Relaxed structures from a DFT study of the Pd adatom on Si-terminated MnP-type PdSi(011)

They can include metastable forms and reference structures, such as a clean host or a free molecule. Learned potentials proposed many of the starting structures, and made any amorphous part.

The clean face (12 Pd and 14 Si atoms), relaxed in r2SCAN with the first 10 atoms held:
26
Lattice="5.5832 0 0 0 7.0347 0 0 0 24" pbc="T T F"
Si 1.809 1.149 6.5
Si 0.982 4.667 6.5
Si 3.774 2.768 7.569
Si 4.601 6.285 7.569
Pd 0.017 1.361 8.361
Pd 2.775 4.878 8.361
Pd 2.808 0.731 8.715
Pd 5.567 4.248 8.715
Si 1.809 2.841 9.507
Si 0.982 6.359 9.507
Si 4.597 0.824 10.581
Si 3.778 4.341 10.581
Pd 0.03 2.918 11.371
Pd 2.762 6.435 11.371
Pd 2.824 2.293 11.698
Pd 5.551 5.81 11.698
Si 0.997 0.886 12.474
Si 1.795 4.403 12.474
Si 4.59 2.308 13.659
Si 3.784 5.825 13.659
Pd 2.727 0.893 14.293
Pd 0.065 4.41 14.293
Pd 0.006 0.187 14.538
Pd 2.785 3.704 14.538
Si 0.945 2.306 15.332
Si 1.846 5.823 15.332

A slab (48 Pd and 56 Si atoms), relaxed in r2SCAN with the first 40 atoms held:
104
Lattice="11.1664 -7.0347 0 11.1664 7.0347 0 0 0 24" pbc="T T F"
Si 12.976 -5.885 6.5
Si 6.565 -2.368 6.5
Si 12.149 -2.368 6.5
Si 17.732 -2.368 6.5
Si 7.393 1.149 6.5
Si 12.976 1.149 6.5
Si 18.559 1.149 6.5
Si 12.149 4.667 6.5
Si 9.357 -4.267 7.569
Si 14.94 -4.267 7.569
Si 4.601 -0.75 7.569
Si 10.184 -0.75 7.569
Si 15.767 -0.75 7.569
Si 9.357 2.768 7.569
Si 14.94 2.768 7.569
Si 10.184 6.285 7.569
Pd 11.183 -5.674 8.361
Pd 8.358 -2.157 8.361
Pd 13.942 -2.157 8.361
Pd 5.6 1.361 8.361
Pd 11.183 1.361 8.361
Pd 16.766 1.361 8.361
Pd 8.358 4.878 8.361
Pd 13.942 4.878 8.361
Pd 5.567 -2.786 8.715
Pd 11.15 -2.786 8.715
Pd 16.733 -2.786 8.715
Pd 2.808 0.731 8.715
Pd 8.391 0.731 8.715
Pd 13.974 0.731 8.715
Pd 19.558 0.731 8.715
Pd 11.15 4.248 8.715
Si 7.393 -4.193 9.507
Si 12.976 -4.193 9.507
Si 6.566 -0.676 9.507
Si 12.149 -0.676 9.507
Si 17.732 -0.676 9.507
Si 7.393 2.841 9.507
Si 12.976 2.841 9.507
Si 12.149 6.359 9.507
Si 10.178 -6.198 10.583
Si 9.363 -2.68 10.583
Si 14.947 -2.68 10.583
Si 4.595 0.837 10.583
Si 10.178 0.837 10.583
Si 15.761 0.837 10.583
Si 9.363 4.354 10.583
Si 14.947 4.354 10.583
Pd 11.198 -4.104 11.379
Pd 2.76 -0.587 11.379
Pd 8.344 -0.587 11.379
Pd 13.927 -0.587 11.379
Pd 19.51 -0.587 11.379
Pd 5.614 2.93 11.379
Pd 11.198 2.93 11.379
Pd 16.781 2.93 11.379
Pd 8.408 -4.726 11.701
Pd 13.991 -4.726 11.701
Pd 5.55 -1.209 11.701
Pd 11.133 -1.209 11.701
Pd 16.716 -1.209 11.701
Pd 8.408 2.309 11.701
Pd 13.991 2.309 11.701
Pd 11.133 5.826 11.701
Si 12.165 -6.136 12.483
Si 7.376 -2.618 12.483
Si 12.959 -2.618 12.483
Si 6.582 0.899 12.483
Si 12.165 0.899 12.483
Si 17.748 0.899 12.483
Si 7.376 4.417 12.483
Si 12.959 4.417 12.483
Si 10.177 -4.71 13.669
Si 3.781 -1.193 13.669
Si 9.364 -1.193 13.669
Si 14.948 -1.193 13.669
Si 4.593 2.324 13.669
Si 10.177 2.324 13.669
Si 15.76 2.324 13.669
Si 9.364 5.842 13.669
Pd 5.648 -2.606 14.296
Pd 11.231 -2.606 14.296
Pd 16.814 -2.606 14.296
Pd 2.727 0.911 14.296
Pd 8.31 0.911 14.296
Pd 13.894 0.911 14.296
Pd 19.477 0.911 14.296
Pd 11.231 4.428 14.296
Pd 11.173 -6.832 14.544
Pd 8.368 -3.314 14.544
Pd 13.951 -3.314 14.544
Pd 5.59 0.203 14.544
Pd 11.173 0.203 14.544
Pd 16.756 0.203 14.544
Pd 8.368 3.72 14.544
Pd 13.951 3.72 14.544
Si 12.111 -4.712 15.347
Si 7.43 -1.195 15.347
Si 13.013 -1.195 15.347
Si 18.596 -1.195 15.347
Si 6.528 2.323 15.347
Si 12.111 2.323 15.347
Si 17.695 2.323 15.347
Si 13.013 5.84 15.347

A slab (49 Pd and 56 Si atoms), relaxed in r2SCAN with the first 40 atoms held:
105
Lattice="11.1664 -7.0347 0 11.1664 7.0347 0 0 0 24" pbc="T T F"
Si 12.976 -5.885 6.5
Si 6.565 -2.368 6.5
Si 12.149 -2.368 6.5
Si 17.732 -2.368 6.5
Si 7.393 1.149 6.5
Si 12.976 1.149 6.5
Si 18.559 1.149 6.5
Si 12.149 4.667 6.5
Si 9.357 -4.267 7.569
Si 14.94 -4.267 7.569
Si 4.601 -0.75 7.569
Si 10.184 -0.75 7.569
Si 15.767 -0.75 7.569
Si 9.357 2.768 7.569
Si 14.94 2.768 7.569
Si 10.184 6.285 7.569
Pd 11.183 -5.674 8.361
Pd 8.358 -2.157 8.361
Pd 13.942 -2.157 8.361
Pd 5.6 1.361 8.361
Pd 11.183 1.361 8.361
Pd 16.766 1.361 8.361
Pd 8.358 4.878 8.361
Pd 13.942 4.878 8.361
Pd 5.567 -2.786 8.715
Pd 11.15 -2.786 8.715
Pd 16.733 -2.786 8.715
Pd 2.808 0.731 8.715
Pd 8.391 0.731 8.715
Pd 13.974 0.731 8.715
Pd 19.558 0.731 8.715
Pd 11.15 4.248 8.715
Si 7.393 -4.193 9.507
Si 12.976 -4.193 9.507
Si 6.566 -0.676 9.507
Si 12.149 -0.676 9.507
Si 17.732 -0.676 9.507
Si 7.393 2.841 9.507
Si 12.976 2.841 9.507
Si 12.149 6.359 9.507
Si 10.176 -6.195 10.578
Si 9.363 -2.678 10.583
Si 14.949 -2.682 10.58
Si 4.599 0.833 10.584
Si 10.18 0.834 10.584
Si 15.763 0.833 10.581
Si 9.367 4.353 10.584
Si 14.949 4.355 10.582
Pd 11.195 -4.098 11.385
Pd 2.764 -0.589 11.396
Pd 8.346 -0.589 11.381
Pd 13.925 -0.591 11.371
Pd 19.509 -0.589 11.371
Pd 5.617 2.93 11.375
Pd 11.198 2.929 11.386
Pd 16.779 2.928 11.379
Pd 8.407 -4.724 11.699
Pd 13.992 -4.726 11.693
Pd 5.552 -1.213 11.7
Pd 11.133 -1.212 11.714
Pd 16.715 -1.209 11.702
Pd 8.411 2.306 11.699
Pd 13.992 2.3 11.694
Pd 11.137 5.825 11.699
Si 12.156 -6.13 12.455
Si 7.375 -2.62 12.486
Si 12.958 -2.619 12.485
Si 6.585 0.897 12.48
Si 12.17 0.893 12.487
Si 17.749 0.899 12.48
Si 7.378 4.416 12.481
Si 12.965 4.402 12.479
Si 10.184 -4.716 13.68
Si 3.776 -1.194 13.692
Si 9.37 -1.2 13.674
Si 14.946 -1.183 13.665
Si 4.604 2.332 13.658
Si 10.178 2.315 13.671
Si 15.758 2.331 13.67
Si 9.353 5.829 13.659
Pd 2.747 0.926 14.24
Pd 5.649 -2.605 14.303
Pd 11.23 -2.619 14.329
Pd 16.814 -2.602 14.293
Pd 8.313 0.905 14.294
Pd 13.896 0.921 14.303
Pd 19.466 0.911 14.289
Pd 11.242 4.417 14.294
Pd 11.143 -6.848 14.476
Pd 8.37 -3.315 14.547
Pd 13.956 -3.301 14.542
Pd 5.597 0.203 14.541
Pd 11.177 0.194 14.548
Pd 16.752 0.207 14.542
Pd 8.367 3.713 14.543
Pd 13.951 3.733 14.564
Si 7.433 -1.195 15.349
Si 18.596 -1.193 15.341
Si 6.527 2.321 15.349
Si 12.107 2.322 15.339
Si 17.697 2.321 15.347
Si 12.129 -4.701 15.377
Si 13.022 -1.191 15.352
Si 12.995 5.839 15.4
Pd 1.524 0.605 16.784

A slab (49 Pd and 56 Si atoms), relaxed in r2SCAN with the first 40 atoms held:
105
Lattice="11.1664 -7.0347 0 11.1664 7.0347 0 0 0 24" pbc="T T F"
Si 12.976 -5.885 6.5
Si 6.565 -2.368 6.5
Si 12.149 -2.368 6.5
Si 17.732 -2.368 6.5
Si 7.393 1.149 6.5
Si 12.976 1.149 6.5
Si 18.559 1.149 6.5
Si 12.149 4.667 6.5
Si 9.357 -4.267 7.569
Si 14.94 -4.267 7.569
Si 4.601 -0.75 7.569
Si 10.184 -0.75 7.569
Si 15.767 -0.75 7.569
Si 9.357 2.768 7.569
Si 14.94 2.768 7.569
Si 10.184 6.285 7.569
Pd 11.183 -5.674 8.361
Pd 8.358 -2.157 8.361
Pd 13.942 -2.157 8.361
Pd 5.6 1.361 8.361
Pd 11.183 1.361 8.361
Pd 16.766 1.361 8.361
Pd 8.358 4.878 8.361
Pd 13.942 4.878 8.361
Pd 5.567 -2.786 8.715
Pd 11.15 -2.786 8.715
Pd 16.733 -2.786 8.715
Pd 2.808 0.731 8.715
Pd 8.391 0.731 8.715
Pd 13.974 0.731 8.715
Pd 19.558 0.731 8.715
Pd 11.15 4.248 8.715
Si 7.393 -4.193 9.507
Si 12.976 -4.193 9.507
Si 6.566 -0.676 9.507
Si 12.149 -0.676 9.507
Si 17.732 -0.676 9.507
Si 7.393 2.841 9.507
Si 12.976 2.841 9.507
Si 12.149 6.359 9.507
Si 10.175 -6.204 10.583
Si 9.36 -2.683 10.582
Si 14.948 -2.684 10.582
Si 4.6 0.844 10.584
Si 10.177 0.837 10.58
Si 15.762 0.834 10.583
Si 9.364 4.351 10.585
Si 14.948 4.357 10.587
Pd 11.19 -4.11 11.368
Pd 2.763 -0.588 11.386
Pd 8.344 -0.587 11.373
Pd 13.928 -0.59 11.375
Pd 19.51 -0.592 11.383
Pd 5.623 2.945 11.39
Pd 11.202 2.927 11.369
Pd 16.779 2.928 11.381
Pd 8.404 -4.73 11.702
Pd 13.994 -4.732 11.703
Pd 5.552 -1.206 11.701
Pd 11.131 -1.208 11.697
Pd 16.718 -1.209 11.705
Pd 8.413 2.304 11.704
Pd 13.992 2.305 11.702
Pd 11.136 5.825 11.703
Si 12.16 -6.134 12.491
Si 7.377 -2.618 12.476
Si 12.946 -2.629 12.46
Si 6.583 0.906 12.493
Si 12.169 0.896 12.483
Si 17.747 0.895 12.487
Si 7.385 4.412 12.499
Si 12.959 4.413 12.484
Si 10.182 -4.717 13.67
Si 3.786 -1.201 13.675
Si 9.364 -1.19 13.659
Si 14.954 -1.191 13.659
Si 4.593 2.307 13.661
Si 10.183 2.326 13.655
Si 15.756 2.315 13.67
Si 9.365 5.836 13.673
Pd 5.65 -2.627 14.288
Pd 11.213 -2.608 14.289
Pd 16.82 -2.614 14.281
Pd 2.716 0.904 14.289
Pd 8.33 0.911 14.326
Pd 13.893 0.905 14.304
Pd 19.476 0.906 14.299
Pd 11.232 4.427 14.302
Pd 8.37 -3.317 14.538
Pd 13.915 -3.292 14.533
Pd 5.619 0.17 14.535
Pd 11.173 0.205 14.542
Pd 13.95 3.715 14.546
Pd 11.164 -6.83 14.554
Pd 16.756 0.204 14.552
Pd 8.383 3.716 14.575
Si 7.436 -1.202 15.344
Si 12.999 -1.204 15.339
Si 18.588 -1.206 15.342
Si 17.701 2.322 15.343
Si 13.008 5.842 15.345
Si 12.102 -4.708 15.39
Si 12.111 2.323 15.353
Si 6.655 2.301 15.473
Pd 4.486 2.325 16.105

A slab (49 Pd and 56 Si atoms), relaxed in r2SCAN with the first 40 atoms held:
105
Lattice="11.1664 -7.0347 0 11.1664 7.0347 0 0 0 24" pbc="T T F"
Si 12.976 -5.885 6.5
Si 6.565 -2.368 6.5
Si 12.149 -2.368 6.5
Si 17.732 -2.368 6.5
Si 7.393 1.149 6.5
Si 12.976 1.149 6.5
Si 18.559 1.149 6.5
Si 12.149 4.667 6.5
Si 9.357 -4.267 7.569
Si 14.94 -4.267 7.569
Si 4.601 -0.75 7.569
Si 10.184 -0.75 7.569
Si 15.767 -0.75 7.569
Si 9.357 2.768 7.569
Si 14.94 2.768 7.569
Si 10.184 6.285 7.569
Pd 11.183 -5.674 8.361
Pd 8.358 -2.157 8.361
Pd 13.942 -2.157 8.361
Pd 5.6 1.361 8.361
Pd 11.183 1.361 8.361
Pd 16.766 1.361 8.361
Pd 8.358 4.878 8.361
Pd 13.942 4.878 8.361
Pd 5.567 -2.786 8.715
Pd 11.15 -2.786 8.715
Pd 16.733 -2.786 8.715
Pd 2.808 0.731 8.715
Pd 8.391 0.731 8.715
Pd 13.974 0.731 8.715
Pd 19.558 0.731 8.715
Pd 11.15 4.248 8.715
Si 7.393 -4.193 9.507
Si 12.976 -4.193 9.507
Si 6.566 -0.676 9.507
Si 12.149 -0.676 9.507
Si 17.732 -0.676 9.507
Si 7.393 2.841 9.507
Si 12.976 2.841 9.507
Si 12.149 6.359 9.507
Si 10.171 -6.238 10.558
Si 9.352 -2.677 10.579
Si 14.938 -2.687 10.585
Si 4.596 0.829 10.589
Si 10.182 0.825 10.59
Si 15.754 0.828 10.59
Si 9.368 4.343 10.585
Si 14.946 4.351 10.592
Pd 11.197 -4.111 11.274
Pd 2.762 -0.592 11.401
Pd 8.35 -0.601 11.391
Pd 13.917 -0.598 11.387
Pd 19.508 -0.602 11.38
Pd 5.624 2.927 11.357
Pd 11.204 2.924 11.382
Pd 16.769 2.917 11.387
Pd 8.393 -4.752 11.687
Pd 13.988 -4.728 11.698
Pd 5.558 -1.218 11.699
Pd 11.131 -1.225 11.739
Pd 16.712 -1.212 11.694
Pd 8.42 2.3 11.71
Pd 13.984 2.296 11.713
Pd 11.137 5.827 11.703
Si 12.168 -6.134 12.528
Si 12.916 -2.65 12.488
Si 7.382 -2.641 12.521
Si 6.581 0.897 12.487
Si 12.167 0.891 12.508
Si 17.738 0.89 12.502
Si 7.373 4.405 12.48
Si 12.962 4.406 12.492
Si 10.17 -4.72 13.408
Si 3.797 -1.201 13.685
Si 9.347 -1.206 13.692
Si 14.957 -1.178 13.675
Si 4.623 2.308 13.651
Si 10.18 2.321 13.682
Si 15.731 2.321 13.675
Si 9.352 5.845 13.671
Pd 2.75 0.873 14.224
Pd 5.657 -2.623 14.292
Pd 16.843 -2.596 14.275
Pd 8.317 0.902 14.313
Pd 13.885 0.897 14.343
Pd 11.232 4.449 14.3
Pd 14.02 -3.284 14.446
Pd 11.112 -2.661 14.358
Pd 19.476 0.921 14.351
Pd 8.382 3.722 14.545
Pd 11.062 -6.77 14.575
Pd 5.61 0.197 14.558
Pd 11.168 0.194 14.562
Pd 16.756 0.216 14.562
Pd 13.944 3.746 14.571
Pd 8.364 -3.341 14.702
Si 12.926 -1.34 15.278
Si 1.772 -1.072 15.28
Si 6.531 2.335 15.345
Si 12.107 2.33 15.33
Si 7.417 -1.213 15.364
Si 18.581 -1.196 15.358
Si 17.586 2.335 15.462
Si 10.08 -4.718 15.863
Pd 12.308 -4.675 16.042

A slab (49 Pd and 56 Si atoms), relaxed in r2SCAN with the first 40 atoms held:
105
Lattice="11.1664 -7.0347 0 11.1664 7.0347 0 0 0 24" pbc="T T F"
Si 12.976 -5.885 6.5
Si 6.565 -2.368 6.5
Si 12.149 -2.368 6.5
Si 17.732 -2.368 6.5
Si 7.393 1.149 6.5
Si 12.976 1.149 6.5
Si 18.559 1.149 6.5
Si 12.149 4.667 6.5
Si 9.357 -4.267 7.569
Si 14.94 -4.267 7.569
Si 4.601 -0.75 7.569
Si 10.184 -0.75 7.569
Si 15.767 -0.75 7.569
Si 9.357 2.768 7.569
Si 14.94 2.768 7.569
Si 10.184 6.285 7.569
Pd 11.183 -5.674 8.361
Pd 8.358 -2.157 8.361
Pd 13.942 -2.157 8.361
Pd 5.6 1.361 8.361
Pd 11.183 1.361 8.361
Pd 16.766 1.361 8.361
Pd 8.358 4.878 8.361
Pd 13.942 4.878 8.361
Pd 5.567 -2.786 8.715
Pd 11.15 -2.786 8.715
Pd 16.733 -2.786 8.715
Pd 2.808 0.731 8.715
Pd 8.391 0.731 8.715
Pd 13.974 0.731 8.715
Pd 19.558 0.731 8.715
Pd 11.15 4.248 8.715
Si 7.393 -4.193 9.507
Si 12.976 -4.193 9.507
Si 6.566 -0.676 9.507
Si 12.149 -0.676 9.507
Si 17.732 -0.676 9.507
Si 7.393 2.841 9.507
Si 12.976 2.841 9.507
Si 12.149 6.359 9.507
Si 10.178 -6.168 10.594
Si 9.373 -2.688 10.595
Si 14.947 -2.681 10.583
Si 4.589 0.832 10.589
Si 10.174 0.838 10.574
Si 15.767 0.839 10.592
Si 9.364 4.355 10.585
Si 14.944 4.37 10.588
Pd 5.631 2.934 11.339
Pd 11.204 -4.084 11.433
Pd 2.756 -0.579 11.439
Pd 8.34 -0.586 11.363
Pd 13.938 -0.594 11.391
Pd 19.511 -0.583 11.364
Pd 11.199 2.923 11.376
Pd 16.764 2.94 11.39
Pd 8.394 -4.725 11.662
Pd 13.992 -4.722 11.692
Pd 5.555 -1.203 11.703
Pd 11.139 -1.19 11.674
Pd 16.723 -1.202 11.704
Pd 8.418 2.304 11.706
Pd 13.987 2.296 11.708
Pd 11.135 5.819 11.688
Si 12.101 -6.114 12.491
Si 7.387 -2.63 12.464
Si 12.962 -2.621 12.483
Si 6.584 0.906 12.493
Si 12.174 0.888 12.496
Si 17.765 0.911 12.485
Si 7.386 4.42 12.471
Si 12.959 4.395 12.473
Si 9.344 -1.158 13.639
Si 4.616 2.329 13.597
Si 9.377 5.815 13.642
Si 3.79 -1.214 13.686
Si 14.957 -1.181 13.696
Si 10.177 2.312 13.663
Si 15.755 2.309 13.677
Si 10.356 -4.741 14.025
Pd 11.19 -2.524 14.175
Pd 2.753 0.87 14.169
Pd 5.667 -2.618 14.277
Pd 16.848 -2.598 14.282
Pd 8.308 0.917 14.317
Pd 13.896 0.904 14.334
Pd 19.513 0.914 14.275
Pd 11.246 4.37 14.308
Pd 11.154 -6.942 14.51
Pd 8.4 -3.324 14.509
Pd 14.03 -3.263 14.488
Pd 16.772 0.201 14.54
Pd 8.381 3.715 14.54
Pd 5.597 0.2 14.56
Pd 11.167 0.239 14.559
Pd 13.966 3.731 14.566
Si 12.923 -1.302 15.32
Si 7.446 -1.219 15.336
Si 18.622 -1.186 15.314
Si 6.518 2.34 15.322
Si 12.122 2.321 15.347
Si 17.735 2.317 15.302
Si 12.958 5.787 15.433
Pd 12.043 -4.616 15.787
Si 2.248 0.731 16.534

A slab (49 Pd and 56 Si atoms), relaxed in r2SCAN with the first 40 atoms held:
105
Lattice="11.1664 -7.0347 0 11.1664 7.0347 0 0 0 24" pbc="T T F"
Si 12.976 -5.885 6.5
Si 6.565 -2.368 6.5
Si 12.149 -2.368 6.5
Si 17.732 -2.368 6.5
Si 7.393 1.149 6.5
Si 12.976 1.149 6.5
Si 18.559 1.149 6.5
Si 12.149 4.667 6.5
Si 9.357 -4.267 7.569
Si 14.94 -4.267 7.569
Si 4.601 -0.75 7.569
Si 10.184 -0.75 7.569
Si 15.767 -0.75 7.569
Si 9.357 2.768 7.569
Si 14.94 2.768 7.569
Si 10.184 6.285 7.569
Pd 11.183 -5.674 8.361
Pd 8.358 -2.157 8.361
Pd 13.942 -2.157 8.361
Pd 5.6 1.361 8.361
Pd 11.183 1.361 8.361
Pd 16.766 1.361 8.361
Pd 8.358 4.878 8.361
Pd 13.942 4.878 8.361
Pd 5.567 -2.786 8.715
Pd 11.15 -2.786 8.715
Pd 16.733 -2.786 8.715
Pd 2.808 0.731 8.715
Pd 8.391 0.731 8.715
Pd 13.974 0.731 8.715
Pd 19.558 0.731 8.715
Pd 11.15 4.248 8.715
Si 7.393 -4.193 9.507
Si 12.976 -4.193 9.507
Si 6.566 -0.676 9.507
Si 12.149 -0.676 9.507
Si 17.732 -0.676 9.507
Si 7.393 2.841 9.507
Si 12.976 2.841 9.507
Si 12.149 6.359 9.507
Si 10.191 -6.165 10.606
Si 9.364 -2.691 10.593
Si 14.958 -2.677 10.566
Si 4.587 0.838 10.591
Si 10.175 0.842 10.575
Si 15.763 0.839 10.591
Si 9.37 4.36 10.581
Si 14.935 4.361 10.591
Pd 5.633 2.929 11.345
Pd 2.758 -0.576 11.412
Pd 8.337 -0.588 11.36
Pd 13.928 -0.587 11.38
Pd 19.511 -0.586 11.364
Pd 11.203 2.936 11.368
Pd 16.767 2.935 11.382
Pd 11.189 -4.083 11.481
Pd 8.396 -4.732 11.666
Pd 13.997 -4.705 11.709
Pd 5.55 -1.216 11.693
Pd 11.121 -1.196 11.671
Pd 16.719 -1.203 11.705
Pd 8.417 2.304 11.695
Pd 13.989 2.297 11.719
Pd 11.14 5.839 11.696
Si 12.149 -6.103 12.518
Si 7.385 -2.632 12.471
Si 12.951 -2.596 12.477
Si 6.589 0.893 12.474
Si 12.169 0.896 12.474
Si 17.757 0.911 12.48
Si 7.374 4.412 12.474
Si 12.96 4.41 12.482
Si 9.36 -1.181 13.639
Si 4.627 2.267 13.617
Si 9.324 5.79 13.639
Si 3.81 -1.216 13.674
Si 14.926 -1.202 13.683
Si 10.165 2.325 13.65
Si 15.748 2.31 13.68
Si 10.321 -4.721 13.967
Pd 11.216 -2.52 14.214
Pd 2.739 0.833 14.217
Pd 5.668 -2.633 14.274
Pd 16.819 -2.629 14.281
Pd 8.318 0.901 14.289
Pd 19.492 0.906 14.27
Pd 11.228 4.38 14.276
Pd 14.044 -3.341 14.449
Pd 13.897 0.903 14.36
Pd 11.106 -6.955 14.455
Pd 8.39 -3.331 14.525
Pd 5.623 0.169 14.542
Pd 16.752 0.184 14.524
Pd 11.153 0.263 14.535
Pd 8.356 3.695 14.546
Pd 13.957 3.731 14.553
Si 7.462 -1.226 15.345
Si 12.942 -1.175 15.348
Si 18.587 -1.202 15.318
Si 1.81 -1.136 15.289
Si 6.522 2.294 15.336
Si 12.115 2.342 15.336
Si 17.723 2.299 15.306
Pd 12.004 -4.716 15.733
Si 13.181 -3.012 16.728

A slab (49 Pd and 56 Si atoms), relaxed in r2SCAN with the first 40 atoms held:
105
Lattice="11.1664 -7.0347 0 11.1664 7.0347 0 0 0 24" pbc="T T F"
Si 12.976 -5.885 6.5
Si 6.565 -2.368 6.5
Si 12.149 -2.368 6.5
Si 17.732 -2.368 6.5
Si 7.393 1.149 6.5
Si 12.976 1.149 6.5
Si 18.559 1.149 6.5
Si 12.149 4.667 6.5
Si 9.357 -4.267 7.569
Si 14.94 -4.267 7.569
Si 4.601 -0.75 7.569
Si 10.184 -0.75 7.569
Si 15.767 -0.75 7.569
Si 9.357 2.768 7.569
Si 14.94 2.768 7.569
Si 10.184 6.285 7.569
Pd 11.183 -5.674 8.361
Pd 8.358 -2.157 8.361
Pd 13.942 -2.157 8.361
Pd 5.6 1.361 8.361
Pd 11.183 1.361 8.361
Pd 16.766 1.361 8.361
Pd 8.358 4.878 8.361
Pd 13.942 4.878 8.361
Pd 5.567 -2.786 8.715
Pd 11.15 -2.786 8.715
Pd 16.733 -2.786 8.715
Pd 2.808 0.731 8.715
Pd 8.391 0.731 8.715
Pd 13.974 0.731 8.715
Pd 19.558 0.731 8.715
Pd 11.15 4.248 8.715
Si 7.393 -4.193 9.507
Si 12.976 -4.193 9.507
Si 6.566 -0.676 9.507
Si 12.149 -0.676 9.507
Si 17.732 -0.676 9.507
Si 7.393 2.841 9.507
Si 12.976 2.841 9.507
Si 12.149 6.359 9.507
Si 10.194 -6.187 10.59
Si 9.352 -2.687 10.581
Si 14.956 -2.679 10.575
Si 4.593 0.833 10.59
Si 10.17 0.84 10.572
Si 15.759 0.843 10.593
Si 14.937 4.349 10.592
Si 9.372 4.358 10.589
Pd 11.195 -4.08 11.419
Pd 2.759 -0.592 11.39
Pd 8.327 -0.588 11.358
Pd 13.933 -0.582 11.394
Pd 19.519 -0.585 11.38
Pd 5.634 2.926 11.353
Pd 11.198 2.92 11.378
Pd 16.768 2.933 11.386
Pd 8.406 -4.737 11.69
Pd 13.996 -4.726 11.7
Pd 5.547 -1.214 11.705
Pd 11.116 -1.191 11.653
Pd 16.727 -1.203 11.689
Pd 8.415 2.303 11.703
Pd 13.982 2.296 11.732
Pd 11.14 5.835 11.704
Si 12.976 -2.606 12.443
Si 12.167 -6.109 12.542
Si 7.375 -2.634 12.487
Si 6.58 0.898 12.484
Si 12.166 0.879 12.509
Si 17.741 0.903 12.485
Si 7.382 4.416 12.472
Si 12.951 4.409 12.482
Si 9.359 -1.189 13.615
Si 4.609 2.282 13.649
Si 10.209 -4.745 13.667
Si 3.789 -1.196 13.672
Si 14.927 -1.196 13.698
Si 10.178 2.308 13.679
Si 15.732 2.308 13.687
Si 9.347 5.814 13.665
Pd 11.237 -2.572 14.122
Pd 5.634 -2.629 14.294
Pd 16.821 -2.615 14.252
Pd 2.733 0.864 14.262
Pd 8.316 0.898 14.3
Pd 19.465 0.911 14.284
Pd 11.224 4.397 14.299
Pd 14.008 -3.325 14.446
Pd 13.887 0.886 14.38
Pd 11.098 -6.885 14.497
Pd 5.607 0.178 14.55
Pd 16.744 0.194 14.54
Pd 8.366 3.703 14.54
Pd 8.344 -3.318 14.57
Pd 11.159 0.213 14.569
Pd 13.938 3.73 14.557
Si 7.436 -1.215 15.328
Si 18.581 -1.202 15.328
Si 6.526 2.314 15.325
Si 12.952 5.907 15.255
Si 12.938 -1.247 15.437
Si 12.104 2.325 15.359
Si 17.683 2.304 15.366
Pd 10.411 -4.564 16.002
Si 12.386 -3.434 16.229
